Relaxed structures: P3121 Se(10-10) on F-43m InP(111)A

6 cells of Se(10-10) on 8 of InP(111)A, with [1-210] along [10-1]; the film is strained by −3.5% and −4.5% in the plane and +5.5% along its normal. The learned potential PET-MAD placed the film on the substrate, for up to three pairs of terminations. DFT then relaxed up to 6 Å on each side of the interface, with the rest of the substrate held and the rest of the film rigid, and the same atoms of each slab alone.

The interface (In56P56Se108), relaxed in r2SCAN+rVV10:
220
Lattice="8.3241 0 0 0 14.4177 0 0 0 60.48" pbc="T T F"
P 4.209 2.432 6.999
P 8.28 2.431 6.996
P 6.242 5.951 6.995
P 0.047 9.64 6.999
P 4.118 9.639 6.996
P 2.08 13.16 6.995
In 0.385 0.223 8.097
In 3.786 0.215 8.089
In 2.081 3.165 8.095
In 6.245 3.604 8.072
In 4.547 7.432 8.097
In 7.949 7.424 8.089
In 6.243 10.374 8.095
In 2.083 10.813 8.072
P 2.083 3.626 10.606
P 6.245 3.603 10.633
P 0.02 7.197 10.605
P 4.144 7.197 10.607
P 2.083 10.812 10.633
P 6.245 10.835 10.606
P 4.182 14.406 10.605
P 8.306 14.406 10.607
In 2.082 1.201 11.472
In 6.243 1.217 11.457
In 4.178 4.798 11.456
In 8.311 4.798 11.456
In 2.081 8.426 11.457
In 6.244 8.41 11.472
In 0.016 12.007 11.456
In 4.149 12.007 11.456
P 2.081 1.202 14.012
P 6.243 1.202 14.012
P 0 4.806 14.012
P 4.162 4.806 14.012
P 2.081 8.41 14.012
P 6.243 8.41 14.012
P 0 12.015 14.012
P 4.162 12.015 14.012
In 0 2.403 14.862
In 4.162 2.403 14.862
In 2.081 6.007 14.862
In 6.243 6.007 14.862
In 0 9.612 14.862
In 4.162 9.612 14.862
In 2.081 13.216 14.862
In 6.243 13.216 14.862
P 0 2.403 17.41
P 4.162 2.403 17.41
P 2.081 6.007 17.41
P 6.243 6.007 17.41
P 0 9.612 17.41
P 4.162 9.612 17.41
P 2.081 13.216 17.41
P 6.243 13.216 17.41
In 0 0 18.26
In 4.162 0 18.26
In 2.081 3.604 18.26
In 6.243 3.604 18.26
In 0 7.209 18.26
In 4.162 7.209 18.26
In 2.081 10.813 18.26
In 6.243 10.813 18.26
P 0 0 20.809
P 4.162 0 20.809
P 2.081 3.604 20.809
P 6.243 3.604 20.809
P 0 7.209 20.809
P 4.162 7.209 20.809
P 2.081 10.813 20.809
P 6.243 10.813 20.809
In 2.081 1.202 21.658
In 6.243 1.202 21.658
In 0 4.806 21.658
In 4.162 4.806 21.658
In 2.081 8.41 21.658
In 6.243 8.41 21.658
In 0 12.015 21.658
In 4.162 12.015 21.658
P 2.081 1.202 24.207
P 6.243 1.202 24.207
P 0 4.806 24.207
P 4.162 4.806 24.207
P 2.081 8.41 24.207
P 6.243 8.41 24.207
P 0 12.015 24.207
P 4.162 12.015 24.207
In 0 2.399 24.938
In 2.081 6 25.022
In 6.256 5.996 25.049
In 4.156 2.388 25.074
In 4.159 9.623 25.07
In 8.317 9.612 25.065
In 2.088 13.23 25.106
In 6.24 13.227 25.139
P 8.268 2.403 27.409
P 4.105 2.365 27.621
P 2.127 5.969 27.559
P 6.351 5.975 27.602
P 8.303 9.617 27.631
P 4.147 9.656 27.65
P 2.22 13.306 27.681
P 6.263 13.267 27.749
In 4.226 7.2 28.238
In 1.986 3.543 28.346
In 0.085 0.062 28.426
In 6.217 3.542 28.394
In 0.101 7.22 28.445
In 6.246 10.822 28.545
In 2.048 10.863 28.462
In 4.266 0.094 28.865
P 8.222 1.413 30.734
Se 6.148 2.286 30.712
P 3.936 5.052 30.715
Se 1.146 11.937 30.657
Se 4.844 7.079 30.825
Se 1.346 3.155 30.868
Se 0.773 6.981 30.961
Se 5.873 11.588 31.026
Se 3.833 13.663 31.626
Se 3.219 8.836 31.827
Se 7.833 8.681 31.981
Se 0.974 10.486 32.499
Se 0.035 0.274 32.705
Se 4.934 10.16 32.669
Se 3.848 4.482 32.886
Se 5.385 0.207 33.073
Se 2.436 0.606 33.051
Se 7.293 4.502 33.245
Se 5.393 5.924 33.91
Se 0.867 5.382 34.009
Se 3.322 2.541 35.775
Se 7.412 2.542 35.764
Se 3.304 7.353 35.755
Se 7.474 7.38 35.752
Se 3.304 12.177 35.773
Se 7.441 12.152 35.758
Se 1.843 9.018 36.643
Se 1.86 4.168 36.703
Se 5.984 9.013 36.687
Se 1.839 13.794 36.699
Se 6.016 13.793 36.691
Se 6.023 4.149 36.821
Se 3.342 1.004 37.56
Se 7.504 1.004 37.56
Se 3.342 5.81 37.56
Se 7.504 5.81 37.56
Se 3.342 10.616 37.56
Se 7.504 10.616 37.56
Se 1.258 2.584 39.728
Se 5.42 2.584 39.728
Se 1.258 7.39 39.728
Se 5.42 7.39 39.728
Se 1.258 12.195 39.728
Se 5.42 12.195 39.728
Se 3.922 4.195 40.619
Se 8.084 4.195 40.619
Se 3.922 9.001 40.619
Se 8.084 9.001 40.619
Se 3.922 13.806 40.619
Se 8.084 13.806 40.619
Se 1.261 1.004 41.5
Se 5.423 1.004 41.5
Se 1.261 5.81 41.5
Se 5.423 5.81 41.5
Se 1.261 10.616 41.5
Se 5.423 10.616 41.5
Se 3.339 2.584 43.668
Se 7.501 2.584 43.668
Se 3.339 7.39 43.668
Se 7.501 7.39 43.668
Se 3.339 12.195 43.668
Se 7.501 12.195 43.668
Se 1.841 4.195 44.559
Se 6.003 4.195 44.559
Se 1.841 9.001 44.559
Se 6.003 9.001 44.559
Se 1.841 13.806 44.559
Se 6.003 13.806 44.559
Se 3.342 1.004 45.44
Se 7.504 1.004 45.44
Se 3.342 5.81 45.44
Se 7.504 5.81 45.44
Se 3.342 10.616 45.44
Se 7.504 10.616 45.44
Se 1.258 2.584 47.608
Se 5.42 2.584 47.608
Se 1.258 7.39 47.608
Se 5.42 7.39 47.608
Se 1.258 12.195 47.608
Se 5.42 12.195 47.608
Se 3.922 4.195 48.499
Se 8.084 4.195 48.499
Se 3.922 9.001 48.499
Se 8.084 9.001 48.499
Se 3.922 13.806 48.499
Se 8.084 13.806 48.499
Se 1.225 1.022 49.381
Se 5.387 1.022 49.381
Se 1.225 5.828 49.381
Se 5.387 5.828 49.381
Se 1.225 10.634 49.381
Se 5.387 10.634 49.381
Se 3.281 2.805 51.679
Se 7.443 2.805 51.679
Se 3.281 7.611 51.679
Se 7.443 7.611 51.679
Se 3.281 12.417 51.679
Se 7.443 12.417 51.679
Se 1.821 4.41 52.619
Se 5.983 4.41 52.619
Se 1.821 9.216 52.619
Se 5.983 9.216 52.619
Se 1.821 14.022 52.619
Se 5.983 14.022 52.619
Se 3.281 1.244 53.449
Se 7.443 1.244 53.449
Se 3.281 6.05 53.449
Se 7.443 6.05 53.449
Se 3.281 10.855 53.449
Se 7.443 10.855 53.449

The strained slab of P3121 Se(10-10) alone (Se108), relaxed in r2SCAN+rVV10:
108
Lattice="8.3241 0 0 0 14.4177 0 0 0 35.84" pbc="T T F"
Se 1.231 2.291 7.059
Se 5.392 2.293 7.058
Se 1.231 7.097 7.061
Se 5.393 7.098 7.058
Se 1.231 11.903 7.059
Se 5.392 11.904 7.058
Se 3.932 3.933 7.929
Se 8.094 3.931 7.929
Se 3.933 8.739 7.929
Se 8.095 8.737 7.93
Se 3.932 13.545 7.929
Se 8.095 13.543 7.929
Se 1.241 0.755 8.841
Se 5.403 0.757 8.84
Se 1.24 5.561 8.842
Se 5.403 5.563 8.841
Se 1.241 10.367 8.842
Se 5.403 10.369 8.84
Se 3.327 2.523 11.104
Se 7.489 2.523 11.104
Se 3.327 7.329 11.104
Se 7.489 7.33 11.104
Se 3.327 12.135 11.104
Se 7.489 12.135 11.104
Se 1.852 4.154 12.011
Se 6.014 4.154 12.011
Se 1.852 8.96 12.011
Se 6.014 8.96 12.01
Se 1.852 13.766 12.011
Se 6.014 13.766 12.01
Se 3.345 0.979 12.897
Se 7.507 0.979 12.897
Se 3.345 5.785 12.897
Se 7.507 5.785 12.897
Se 3.345 10.591 12.897
Se 7.507 10.591 12.897
Se 1.261 2.559 15.065
Se 5.423 2.559 15.065
Se 1.261 7.364 15.065
Se 5.423 7.364 15.065
Se 1.261 12.17 15.065
Se 5.423 12.17 15.065
Se 3.925 4.17 15.956
Se 8.087 4.17 15.956
Se 3.925 8.976 15.956
Se 8.087 8.976 15.956
Se 3.925 13.781 15.956
Se 8.087 13.781 15.956
Se 1.264 0.979 16.837
Se 5.426 0.979 16.837
Se 1.264 5.785 16.837
Se 5.426 5.785 16.837
Se 1.264 10.591 16.837
Se 5.426 10.591 16.837
Se 3.342 2.559 19.005
Se 7.504 2.559 19.005
Se 3.342 7.364 19.005
Se 7.504 7.364 19.005
Se 3.342 12.17 19.005
Se 7.504 12.17 19.005
Se 1.844 4.17 19.896
Se 6.006 4.17 19.896
Se 1.844 8.976 19.896
Se 6.006 8.976 19.896
Se 1.844 13.781 19.896
Se 6.006 13.781 19.896
Se 3.345 0.979 20.776
Se 7.507 0.979 20.776
Se 3.345 5.785 20.776
Se 7.507 5.785 20.776
Se 3.345 10.591 20.776
Se 7.507 10.591 20.776
Se 1.261 2.559 22.944
Se 5.423 2.559 22.944
Se 1.261 7.364 22.944
Se 5.423 7.364 22.944
Se 1.261 12.17 22.944
Se 5.423 12.17 22.944
Se 3.925 4.17 23.835
Se 8.087 4.17 23.835
Se 3.925 8.976 23.835
Se 8.087 8.976 23.835
Se 3.925 13.781 23.835
Se 8.087 13.781 23.835
Se 1.228 0.997 24.718
Se 5.39 0.997 24.718
Se 1.228 5.803 24.718
Se 5.39 5.803 24.718
Se 1.228 10.609 24.718
Se 5.39 10.609 24.718
Se 3.284 2.78 27.016
Se 7.446 2.78 27.016
Se 3.284 7.586 27.016
Se 7.446 7.586 27.016
Se 3.284 12.392 27.016
Se 7.446 12.392 27.016
Se 1.824 4.385 27.956
Se 5.986 4.385 27.956
Se 1.824 9.191 27.956
Se 5.986 9.191 27.956
Se 1.824 13.997 27.956
Se 5.986 13.997 27.956
Se 3.284 1.219 28.786
Se 7.446 1.219 28.786
Se 3.284 6.024 28.786
Se 7.446 6.024 28.786
Se 3.284 10.83 28.786
Se 7.446 10.83 28.786

The interface (In56P56Se108), relaxed in r2SCAN+rVV10:
220
Lattice="8.3241 0 0 0 14.4177 0 0 0 60.48" pbc="T T F"
In 2.091 1.187 7.083
In 6.253 8.396 7.083
P 2.079 6.005 8.161
P 6.241 13.214 8.161
P 0.12 2.329 8.37
P 4.055 2.339 8.378
P 6.247 6.134 8.382
P 4.282 9.538 8.37
P 8.217 9.548 8.378
P 2.084 13.343 8.382
In 6.249 3.601 8.894
In 2.087 10.81 8.894
In 2.083 3.769 9.304
In 0.148 7.127 9.309
In 4.015 7.119 9.305
In 6.245 10.978 9.304
In 4.31 14.336 9.309
In 8.177 14.328 9.305
P 6.243 3.603 11.589
P 2.081 10.812 11.589
P 2.084 3.61 11.834
P 0.004 7.207 11.835
P 4.159 7.205 11.833
P 6.246 10.818 11.834
P 4.166 14.416 11.835
P 8.321 14.414 11.833
In 2.081 1.202 12.603
In 6.243 1.202 12.603
In 0 4.806 12.603
In 4.162 4.806 12.603
In 2.081 8.41 12.603
In 6.243 8.41 12.603
In 0 12.015 12.603
In 4.162 12.015 12.603
P 2.081 1.202 15.151
P 6.243 1.202 15.151
P 0 4.806 15.151
P 4.162 4.806 15.151
P 2.081 8.41 15.151
P 6.243 8.41 15.151
P 0 12.015 15.151
P 4.162 12.015 15.151
In 0 2.403 16.001
In 4.162 2.403 16.001
In 2.081 6.007 16.001
In 6.243 6.007 16.001
In 0 9.612 16.001
In 4.162 9.612 16.001
In 2.081 13.216 16.001
In 6.243 13.216 16.001
P 0 2.403 18.55
P 4.162 2.403 18.55
P 2.081 6.007 18.55
P 6.243 6.007 18.55
P 0 9.612 18.55
P 4.162 9.612 18.55
P 2.081 13.216 18.55
P 6.243 13.216 18.55
In 0 0 19.399
In 4.162 0 19.399
In 2.081 3.604 19.399
In 6.243 3.604 19.399
In 0 7.209 19.399
In 4.162 7.209 19.399
In 2.081 10.813 19.399
In 6.243 10.813 19.399
P 0 0 21.948
P 4.162 0 21.948
P 2.081 3.604 21.948
P 6.243 3.604 21.948
P 0 7.209 21.948
P 4.162 7.209 21.948
P 2.081 10.813 21.948
P 6.243 10.813 21.948
In 2.081 1.202 22.797
In 6.243 1.202 22.797
In 0 4.806 22.797
In 4.162 4.806 22.797
In 2.081 8.41 22.797
In 6.243 8.41 22.797
In 0 12.015 22.797
In 4.162 12.015 22.797
P 2.09 1.192 25.337
P 4.184 4.785 25.331
P 2.048 8.422 25.341
P 6.22 8.399 25.348
P 8.28 12.032 25.321
P 6.275 1.184 25.352
P 0.027 4.779 25.372
P 4.122 11.986 25.374
In 4.182 2.374 26.166
In 2.128 6.021 26.163
In 6.253 5.992 26.198
In 4.132 9.564 26.245
In 8.285 9.648 26.16
In 2.026 13.21 26.225
In 0.029 2.364 26.289
In 6.204 13.196 26.251
P 5.953 6.132 28.738
P 2.29 6.153 28.749
P 8.306 9.618 28.735
P 1.68 13.47 28.738
P 4.226 2.379 28.762
P 6.401 13.352 28.793
P 0.065 2.15 28.87
P 4.054 9.528 28.872
In 8.289 7.029 28.987
In 4.052 14.229 29.046
In 6.429 3.701 29.088
In 2.043 3.67 29.186
In 2.062 11.047 29.211
In 6.153 10.896 29.287
Se 3.131 7.876 30.545
Se 6.886 7.93 31.294
Se 7.851 13.101 31.802
Se 3.219 3.352 31.868
Se 3.885 13.14 31.864
Se 7.386 3.448 31.967
Se 2.324 11.251 32.125
Se 6.375 11.27 32.275
Se 1.519 6.535 32.383
Se 5.398 6.42 32.532
Se 1.774 1.619 32.636
Se 3.685 9.43 32.589
Se 5.992 1.641 32.664
Se 7.804 9.416 32.88
Se 2.863 5.061 33.537
Se 3.26 0.107 33.668
Se 7.472 0.072 33.673
Se 6.924 5.066 33.671
Se 1.012 3.118 35.667
Se 5.152 3.103 35.678
Se 1.103 7.909 35.691
Se 5.223 7.928 35.681
Se 1.06 12.693 35.689
Se 5.206 12.697 35.689
Se 7.894 1.483 36.641
Se 3.764 6.303 36.611
Se 7.938 6.311 36.629
Se 3.729 11.061 36.577
Se 7.897 11.059 36.559
Se 3.712 1.475 36.658
Se 1.074 4.65 37.475
Se 5.236 4.65 37.475
Se 1.074 9.456 37.475
Se 5.236 9.456 37.475
Se 1.074 14.262 37.475
Se 5.236 14.262 37.475
Se 3.152 3.07 39.644
Se 7.314 3.07 39.644
Se 3.152 7.876 39.644
Se 7.314 7.876 39.644
Se 3.152 12.682 39.644
Se 7.314 12.682 39.644
Se 1.654 1.459 40.535
Se 5.816 1.459 40.535
Se 1.654 6.265 40.535
Se 5.816 6.265 40.535
Se 1.654 11.071 40.535
Se 5.816 11.071 40.535
Se 3.155 4.65 41.415
Se 7.317 4.65 41.415
Se 3.155 9.456 41.415
Se 7.317 9.456 41.415
Se 3.155 14.262 41.415
Se 7.317 14.262 41.415
Se 1.071 3.07 43.583
Se 5.233 3.07 43.583
Se 1.071 7.876 43.583
Se 5.233 7.876 43.583
Se 1.071 12.682 43.583
Se 5.233 12.682 43.583
Se 3.735 1.459 44.474
Se 7.897 1.459 44.474
Se 3.735 6.265 44.474
Se 7.897 6.265 44.474
Se 3.735 11.071 44.474
Se 7.897 11.071 44.474
Se 1.074 4.65 45.355
Se 5.236 4.65 45.355
Se 1.074 9.456 45.355
Se 5.236 9.456 45.355
Se 1.074 14.262 45.355
Se 5.236 14.262 45.355
Se 3.152 3.07 47.523
Se 7.314 3.07 47.523
Se 3.152 7.876 47.523
Se 7.314 7.876 47.523
Se 3.152 12.682 47.523
Se 7.314 12.682 47.523
Se 1.654 1.459 48.414
Se 5.816 1.459 48.414
Se 1.654 6.265 48.414
Se 5.816 6.265 48.414
Se 1.654 11.071 48.414
Se 5.816 11.071 48.414
Se 3.119 4.632 49.297
Se 7.281 4.632 49.297
Se 3.119 9.438 49.297
Se 7.281 9.438 49.297
Se 3.119 14.243 49.297
Se 7.281 14.243 49.297
Se 1.013 2.849 51.594
Se 5.175 2.849 51.594
Se 1.013 7.655 51.594
Se 5.175 7.655 51.594
Se 1.013 12.461 51.594
Se 5.175 12.461 51.594
Se 3.715 1.244 52.535
Se 7.877 1.244 52.535
Se 3.715 6.05 52.535
Se 7.877 6.05 52.535
Se 3.715 10.855 52.535
Se 7.877 10.855 52.535
Se 1.013 4.41 53.364
Se 5.175 4.41 53.364
Se 1.013 9.216 53.364
Se 5.175 9.216 53.364
Se 1.013 14.022 53.364
Se 5.175 14.022 53.364
